Relaxed structures from a DFT study of gaseous AlMe(OH); name: hydroxo(methyl)aluminium

They can include metastable forms and fragments. An ion may have rearranged or come apart. Learned potentials proposed many of the starting structures.

The neutral form of AlMe(OH) (1 Al, 1 C, 4 H and 1 O atoms, doublet), relaxed in ωB97X-D3(BJ):
7
pbc="F F F"
Al 0.33 0.647 0.773
C 0.24 0.047 -1.096
H -0.808 -0.096 -1.377
H 0.746 -0.92 -1.187
H 0.703 0.745 -1.796
O -0.583 -0.295 1.871
H -0.628 -0.129 2.813

The cation of AlMe(OH) (1 Al, 1 C, 4 H and 1 O atoms, charge +1, singlet), relaxed in ωB97X-D3(BJ):
7
pbc="F F F"
Al -0.198 -0.01 0.619
C 0.382 0.019 -1.193
H -0.463 -0.198 -1.851
H 1.16 -0.734 -1.339
H 0.784 1.007 -1.432
O -0.69 -0.037 2.143
H -0.975 -0.047 3.053

The anion of AlMe(OH) (1 Al, 1 C, 4 H and 1 O atoms, charge -1, singlet), relaxed in ωB97X-D3(BJ):
7
pbc="F F F"
Al 0.431 0.753 0.894
C 0.256 0.105 -1.03
H -0.805 0.083 -1.323
H 0.632 -0.927 -1.107
H 0.801 0.721 -1.756
O -0.64 -0.445 1.688
H -0.675 -0.29 2.634
